Relaxed structures from a DFT study of the reaction Ti-O + HF → Ti-F + H-O of one molecule with one Ti-O bond in amorphous TiO2

They can include metastable forms, forms that only their symmetry keeps from distorting, and reference structures, such as a clean host or a free molecule. Many lattices were held, and may come from another functional. Learned potentials proposed many of the starting structures, and made any amorphous part.

A cell of the film after the reaction (1 F, 1 H, 72 O and 36 Ti atoms), relaxed in r2SCAN+rVV10:
110
Lattice="10.6624 0.0997 0.0212 0.0999 10.5433 0.1123 0.0217 0.1179 11.0755" pbc="T T T"
O 6.625 1.949 0.076
O 7.801 5.627 0.077
Ti 7.18 3.645 0.164
O 0.299 9.149 0.41
Ti 9.325 6.458 0.537
O 3.142 9.241 0.545
Ti 5.03 8.683 0.826
O 9.676 1.123 1.037
O 10.346 5.02 0.959
O 6.128 7.084 0.976
Ti 9.885 2.919 1.062
Ti 9.301 9.926 1.309
O 5.765 4.136 1.452
Ti 1.622 8.598 1.621
Ti 1.458 4.96 1.663
Ti 4.859 5.795 1.665
O 1.378 6.838 1.744
O 9.095 7.886 1.708
O 8.182 3.489 1.837
O 0.922 3.017 1.932
O 5.923 9.645 1.984
O 4.095 7.527 2.261
O 3.306 4.944 2.567
O 0.238 9.177 2.901
Ti 6.627 3.411 3.093
O 2.595 9.396 3.072
O 8.532 9.984 3.063
O 6.929 1.602 3.276
O 4.265 0.744 3.466
O 0.736 4.801 3.499
O 5.899 5.502 3.515
O 8.977 6.093 3.501
O 9.699 2.104 3.587
Ti 9.32 8.096 3.575
Ti 5.994 10.552 3.555
O 1.624 1.204 3.756
Ti 0.66 2.835 3.833
O 4.879 3.13 4.014
Ti 3.649 8.14 3.981
Ti 3.816 4.517 4.327
Ti 8.671 0.797 4.384
O 7.68 7.894 4.43
Ti 1.235 10.018 4.404
O 5.164 8.9 4.463
O 7.578 3.924 4.582
Ti 7.381 5.983 4.592
Ti 3.424 1.618 4.797
O 2.487 3.319 4.854
Ti 10.326 5.605 4.855
O 3.683 6.437 4.877
O 10.553 7.48 4.904
O 10.177 10.328 5.154
O 7.051 10.367 5.162
O 2.161 8.555 5.282
O 10.469 3.658 5.507
O 2.203 0.504 5.933
Ti 6.645 8.695 5.932
O 8.721 5.536 5.977
O 6.219 6.756 6.032
O 4.692 1.354 6.098
O 1.184 5.557 6.086
O 8.437 1.619 6.157
Ti 8.426 3.599 6.308
O 4.523 4.545 6.449
Ti 4.483 6.29 6.587
Ti 1.297 7.437 6.576
O 8.231 8.932 6.952
O 5.235 9.064 7.057
O 7.009 3.778 7.294
Ti 0.868 4.078 7.263
Ti 5.063 0.316 7.513
O 2.83 6.851 7.485
Ti 8.637 0.23 7.625
Ti 1.56 0.378 7.65
O 10.436 7.19 7.598
O 1.281 9.115 7.714
O 10.405 1.072 7.78
O 9.763 3.782 7.888
O 1.707 2.565 8.003
Ti 5.386 3.665 8.267
Ti 8.94 7.804 8.345
O 3.438 0.205 8.364
O 6.893 10.521 8.364
H 4.953 7.528 8.494
O 4.892 6.543 8.553
O 5.393 1.981 8.663
O 1.383 4.999 8.719
O 7.433 6.961 8.88
O 9.578 9.487 8.917
O 3.711 4.228 8.974
O 8.404 1.388 9.135
Ti 9.928 2.45 9.155
Ti 2.968 6.051 9.447
Ti 0.665 8.774 9.616
Ti 2.233 3.323 9.836
O 6.199 4.519 9.754
O 1.519 10.502 9.751
O 1.974 7.523 9.914
F 5.534 8.288 10.033
Ti 6.802 0.615 10.118
O 9.894 7.386 10.111
Ti 6.283 6.428 10.171
Ti 3.23 0.269 10.264
O 0.525 2.665 10.42
O 8.896 3.393 10.512
O 3.115 1.986 10.7
O 5.167 10.483 10.671
O 4.306 6.109 10.94
O 2.217 4.778 11.041
O 7.955 10.015 11.183

A cell of the film after the reaction (1 F, 1 H, 72 O and 36 Ti atoms), relaxed in r2SCAN+rVV10:
110
Lattice="10.4854 0.1051 0.0141 0.1136 10.9797 0.2415 0.0164 0.2388 10.7109" pbc="T T T"
O 7.111 3.526 0.091
Ti 5.457 0.323 0.164
O 10.309 3.519 0.173
O 5.929 7.71 0.277
O 0.336 7.044 0.533
O 4.684 3.186 0.644
O 2.304 4.041 0.835
Ti 2.469 10.614 0.812
O 3.706 0.912 0.94
Ti 7.401 8.94 0.939
Ti 3.91 4.992 1.137
O 3.532 6.765 1.2
O 6.544 1.246 1.291
Ti 9.919 10.878 1.338
Ti 4.628 8.154 1.649
O 9.549 1.542 1.657
Ti 6.566 3.231 1.835
O 5.719 9.825 1.775
O 10.475 5.241 1.977
O 8.241 10.313 1.956
Ti 9.872 3.339 2.094
O 8.183 7.613 2.102
O 2.979 9.178 2.149
O 5.525 4.824 2.251
O 10.544 9.027 2.299
Ti 10.091 7.106 2.358
O 1.295 11.032 2.398
O 8.175 3.713 2.566
Ti 6.782 0.24 3.011
O 5.525 7.372 3.006
O 3.132 4.966 3.248
O 0.643 2.69 3.317
O 6.114 2.193 3.357
Ti 1.522 9.18 3.355
O 1.319 7.176 3.489
Ti 1.826 1.37 3.722
O 3.432 2.101 3.713
Ti 4.95 5.639 3.863
O 9.148 6.481 3.925
Ti 7.421 7.508 3.957
O 8.106 0.688 4.117
O 6.938 9.32 4.094
F 9.425 9.323 4.435
O 5.297 0.169 4.45
Ti 2.099 5.806 4.467
O 2.271 10.523 4.556
Ti 4.951 2.106 4.774
O 6.55 5.955 4.759
O 0.459 4.92 4.941
O 3.753 6.694 4.864
O 5.043 4.077 5.122
O 1.534 1.521 5.605
O 0.955 8.794 5.58
Ti 9.322 6.012 5.746
O 8.118 7.626 5.732
O 9.436 2.566 5.798
Ti 6.144 9.813 5.754
Ti 8.461 1.068 5.901
O 6.719 1.929 5.908
O 5.286 8.319 5.928
H 1.418 8.033 5.989
Ti 0.514 3.359 6.112
Ti 9.489 8.96 6.254
O 2.345 3.74 6.41
Ti 1.613 10.593 6.355
O 10.244 10.902 6.373
Ti 6.098 4.865 6.461
O 4.312 1.838 6.6
O 2.179 6.5 6.561
O 7.84 10.005 6.568
O 7.972 5.066 6.669
Ti 3.862 7.471 6.736
O 10.127 7.233 6.83
O 3.005 9.179 6.862
O 10.298 4.855 7.267
O 5.121 6.089 7.328
Ti 2.684 2.296 7.458
Ti 6.04 1.568 7.622
O 2.421 0.279 7.716
O 5.447 10.605 7.663
O 6.026 3.549 7.82
O 7.745 0.829 7.866
O 0.77 2.391 7.977
Ti 1.023 6.206 8.006
O 9.628 9.326 8.243
Ti 3.889 9.942 8.398
Ti 8.665 4.903 8.506
O 6.993 8.298 8.529
O 4.294 8.051 8.581
O 1.313 7.889 8.736
Ti 7.902 9.904 8.708
O 8.83 3.196 8.832
O 3.356 3.024 9.017
O 7.005 5.585 9.091
Ti 5.84 7.097 9.238
O 1.822 5.383 9.377
O 9.84 6.017 9.424
O 5.575 1.794 9.48
Ti 10.279 2.279 9.578
Ti 5.741 3.951 9.709
Ti 0.144 8.631 9.859
O 9.516 0.723 10.015
O 4.769 5.549 10.148
O 6.804 10.427 10.208
O 3.859 10.236 10.269
O 1.542 1.548 10.531
O 8.804 9.065 10.475
O 1.021 9.969 10.712
Ti 2.987 2.721 10.759
Ti 0.616 5.392 10.79

A cell of the film after the reaction (1 F, 1 H, 72 O and 36 Ti atoms), relaxed in r2SCAN+rVV10:
110
Lattice="10.6624 0.0997 0.0212 0.0999 10.5433 0.1123 0.0217 0.1179 11.0755" pbc="T T T"
O 6.63 1.87 0.129
O 4.449 5.925 0.078
Ti 7.109 3.594 0.41
O 7.527 5.669 0.408
O 0.293 9.112 0.352
O 3.165 9.222 0.498
Ti 9.151 6.5 0.555
Ti 9.829 2.982 0.923
O 10.326 5.201 0.934
Ti 5.064 8.851 0.905
O 9.731 1.163 0.999
Ti 9.349 9.986 1.293
Ti 1.435 5.023 1.592
Ti 1.639 8.638 1.577
O 5.65 3.902 1.68
O 1.54 6.897 1.725
O 9.093 7.9 1.736
O 8.297 3.505 1.8
Ti 4.759 5.619 1.829
O 0.783 3.162 1.869
O 5.845 9.97 2.034
O 4.483 7.524 2.283
O 3.253 5.022 2.564
O 0.284 9.104 2.877
O 2.696 9.35 3.017
O 8.605 10.041 3.039
O 1.127 0.98 3.415
O 6.122 5.631 3.407
O 6.791 1.733 3.475
Ti 6.179 3.498 3.509
O 9.15 6.089 3.544
Ti 5.738 0.185 3.566
O 1.022 4.909 3.574
Ti 9.415 8.145 3.583
O 4.134 0.952 3.692
O 9.488 2.171 3.663
Ti 0.553 2.743 3.679
O 2.419 2.928 3.935
Ti 3.731 8.169 3.948
Ti 8.634 0.784 4.384
O 7.754 7.928 4.372
Ti 1.202 10.019 4.373
O 4.689 3.564 4.472
H 4.833 6.039 4.517
O 5.166 9.002 4.498
Ti 2.754 4.649 4.598
Ti 7.499 5.967 4.617
O 7.516 4.007 4.75
Ti 10.392 5.662 4.914
O 3.957 6.343 4.889
O 10.628 7.53 4.975
Ti 3.51 1.887 5.119
O 10.161 10.271 5.156
O 7.078 10.37 5.179
O 2.324 8.496 5.269
O 10.656 3.679 5.449
O 2.135 0.71 5.831
O 1.478 5.599 5.895
Ti 6.804 8.679 5.863
O 8.876 5.546 6.026
O 6.354 6.768 5.973
O 4.941 1.322 6.19
O 8.49 1.594 6.203
O 2.828 3.563 6.178
Ti 8.53 3.558 6.358
Ti 1.409 7.508 6.581
O 8.334 8.825 6.9
F 5.018 4.926 7.029
Ti 1.223 3.949 7.15
Ti 4.769 6.956 7.094
O 5.258 8.78 7.068
O 7.223 3.651 7.476
O 2.956 6.908 7.453
Ti 8.692 0.19 7.602
Ti 5.164 0.314 7.614
Ti 1.554 0.425 7.614
O 10.578 7.098 7.632
O 1.314 9.123 7.635
O 10.435 1.048 7.793
O 9.962 3.745 7.798
O 1.778 2.398 8.173
O 3.45 0.133 8.256
Ti 9.012 7.672 8.299
O 6.966 10.357 8.312
Ti 5.546 3.645 8.428
O 1.61 4.94 8.594
O 5.499 1.864 8.728
O 7.457 6.812 8.762
O 4.821 6.698 8.901
O 9.634 9.398 8.854
O 8.406 1.345 9.091
Ti 9.892 2.537 9.133
O 3.831 4.112 9.134
Ti 3.052 6.004 9.521
Ti 0.667 8.722 9.58
O 1.546 10.425 9.703
Ti 2.305 3.247 9.856
O 6.277 4.455 9.858
O 1.979 7.445 9.882
Ti 6.849 0.616 10.094
Ti 6.316 6.447 10.119
O 9.79 7.347 10.101
Ti 3.242 0.176 10.163
O 0.498 2.765 10.383
O 8.796 3.454 10.423
O 5.207 10.27 10.439
O 3.122 1.862 10.711
O 2.243 4.806 11.024
O 6.288 7.964 11.141
O 8.033 10.065 11.171

A cell of the film after the gas was taken out (72 O and 36 Ti atoms), relaxed in r2SCAN+rVV10:
108
Lattice="10.6624 0.0997 0.0212 0.0999 10.5433 0.1123 0.0217 0.1179 11.0755" pbc="T T T"
Ti 7.045 3.606 0.104
O 2.205 4.709 0.134
O 7.495 5.683 0.284
O 0.292 9.151 0.396
Ti 9.123 6.503 0.539
O 3.184 9.257 0.538
Ti 5.089 8.852 0.884
O 9.717 1.167 1.02
Ti 9.864 2.942 1.01
O 10.273 5.195 1.016
Ti 9.373 9.953 1.353
O 5.622 3.893 1.477
Ti 1.64 8.669 1.623
Ti 1.369 5.063 1.718
O 9.11 7.888 1.749
O 8.147 3.508 1.844
Ti 4.798 5.62 1.772
O 1.472 6.938 1.889
O 0.788 3.163 2
O 5.974 9.871 2.046
O 4.484 7.537 2.244
O 3.292 5.102 2.598
O 0.29 9.228 2.91
Ti 6.738 3.487 3.01
O 2.684 9.376 3.055
O 8.628 10.017 3.09
O 6.234 5.611 3.15
O 4.168 0.992 3.31
O 6.857 1.701 3.413
Ti 5.734 0.174 3.527
O 9.656 2.042 3.541
O 9.193 6.09 3.59
Ti 9.459 8.101 3.62
O 1.622 1.264 3.718
O 1.155 4.83 3.704
Ti 0.578 2.847 3.897
Ti 3.73 8.1 3.933
O 4.263 3.441 4.298
Ti 8.685 0.792 4.394
O 7.757 7.911 4.381
Ti 7.412 5.975 4.545
O 5.133 9.004 4.471
Ti 1.299 10.082 4.452
O 7.506 4.037 4.606
Ti 3.035 4.765 4.56
Ti 3.406 1.776 4.767
O 3.772 6.486 4.981
O 10.627 7.557 5.008
Ti 10.328 5.624 5.066
O 7.081 10.354 5.167
O 10.243 10.377 5.2
O 2.062 3.161 5.337
O 10.158 3.75 5.263
O 2.243 8.6 5.281
Ti 6.8 8.682 5.832
O 2.14 0.532 5.927
O 4.743 1.09 5.851
O 6.228 6.702 5.905
O 1.399 5.537 6.071
O 8.734 5.647 6.058
O 8.416 1.657 6.179
Ti 8.393 3.666 6.383
Ti 1.353 7.545 6.601
O 3.83 4.43 6.81
Ti 4.63 7.036 6.889
O 8.305 8.902 6.895
O 5.218 8.77 7.032
O 6.777 3.924 7.111
Ti 2.089 4.094 7.213
Ti 5.082 0.389 7.47
Ti 8.691 0.269 7.586
Ti 1.58 0.46 7.648
O 2.869 7.053 7.567
O 10.538 7.143 7.656
O 1.252 9.151 7.7
O 10.425 1.138 7.803
O 9.575 3.779 7.854
O 1.915 2.466 8.174
Ti 5.269 3.799 8.17
Ti 8.994 7.762 8.301
O 6.871 10.472 8.274
O 5.255 2.036 8.35
O 3.569 10.636 8.39
O 4.893 6.314 8.58
O 7.457 6.878 8.698
O 1.665 5.01 8.753
O 9.591 9.475 8.874
O 8.367 1.407 9.067
Ti 9.871 2.575 9.089
O 3.807 4.11 9.387
Ti 3.063 6.061 9.531
Ti 0.671 8.745 9.604
O 6.298 4.44 9.669
O 1.552 10.454 9.745
Ti 6.284 6.434 9.982
O 1.978 7.506 9.988
Ti 6.882 0.524 10.077
Ti 2.281 3.296 10.061
O 9.786 7.391 10.124
Ti 3.238 0.2 10.204
O 0.464 2.812 10.423
O 8.815 3.449 10.525
O 5.213 10.347 10.481
O 3.082 1.853 10.831
O 6.598 1.996 11.04
O 6.228 7.995 10.974
O 4.47 6.136 11.057
O 8.067 10.054 11.192
